Relaxed surfaces of AlNbO4 (I41md)

Miller indices refer to the conventional cell with roughly a = 6.5 Å, c = 6.0 Å. A slab's termination, or an adsorbate's site, needn't be the most stable one. Unless it was free, the lattice is the bulk crystal's, which may come from another functional.

A (100) slab (8 Al, 8 Nb and 32 O atoms), relaxed in r2SCAN:
48
Lattice="5.9181 0 0 0 6.467 0 0 0 27.0607" pbc="T T F"
O 4.61 0 7.277
O 1.525 0 7.362
Nb 3.099 0 8.271
Al 0.081 0 8.532
O 3.004 2.048 8.512
O 3.004 4.42 8.512
O 0.141 2.002 8.568
O 0.141 4.465 8.568
Al 1.581 3.234 8.902
Nb 4.596 3.234 8.876
O 4.564 0 9.838
O 1.495 0 9.859
O 1.614 3.234 10.712
O 4.485 3.234 10.693
Nb 1.679 0 11.7
Al 4.581 0 11.676
O 0.066 1.27 11.881
O 3.105 1.284 11.891
O 0.066 5.197 11.881
O 3.105 5.183 11.891
Al 3.07 3.234 11.964
Nb 0.2 3.234 12.184
O 4.487 3.234 13.182
O 1.688 3.234 13.283
O 4.647 0 13.778
O 1.527 0 13.878
Nb 3.159 0 14.876
Al 0.111 0 15.097
O 0.146 1.949 15.17
O 3.025 1.963 15.179
O 0.146 4.518 15.17
O 3.025 4.504 15.179
Al 1.622 3.234 15.385
Nb 4.638 3.234 15.361
O 4.573 0 16.348
O 1.526 0 16.368
O 1.605 3.234 17.223
O 4.454 3.234 17.202
Nb 1.637 0 18.185
Al 4.54 0 18.159
O 0.045 1.186 18.549
O 3.1 1.231 18.493
Al 3.04 3.234 18.529
O 3.1 5.236 18.493
O 0.045 5.281 18.549
Nb 0.14 3.234 18.79
O 4.484 3.234 19.698
O 1.651 3.234 19.784

A (110) slab (6 Al, 6 Nb and 24 O atoms), relaxed in r2SCAN:
36
Lattice="5.4468 0 0 -2.2316 4.9686 0 0 0 28.0367" pbc="T T F"
O 0.115 3.395 7.344
O 4.043 0.689 7.361
Nb 4.419 2.25 8.233
Al 0.512 4.853 8.436
O 2.619 1.676 9.105
O -1.149 4.269 9.161
O 0.015 1.696 9.682
O 1.574 4.113 9.733
Al 1.59 2.344 10.5
Nb 3.208 4.726 10.641
O 1.541 0.718 11.442
O 3.11 3.06 11.507
O 0.378 3.08 11.945
O 4.268 0.714 12.011
Nb 0.474 4.74 12.84
Al 4.293 2.349 12.917
O 2.767 1.669 13.777
O -1.13 4.115 13.754
O -0.014 1.63 14.283
O 1.652 4.153 14.26
Al 3.177 4.834 15.119
Nb 1.59 2.256 15.196
O 3.152 3.199 16.026
O 1.494 0.596 16.092
O 4.226 0.576 16.529
O 0.425 3.202 16.594
Nb 4.324 2.242 17.395
Al 0.474 4.829 17.537
O 2.69 1.629 18.303
O -1.101 4.18 18.354
O -0.033 1.785 18.876
O 1.503 4.16 18.932
Al 1.627 2.369 19.601
Nb 3.303 4.734 19.804
O 1.231 0.911 20.692
O 2.927 3.173 20.676
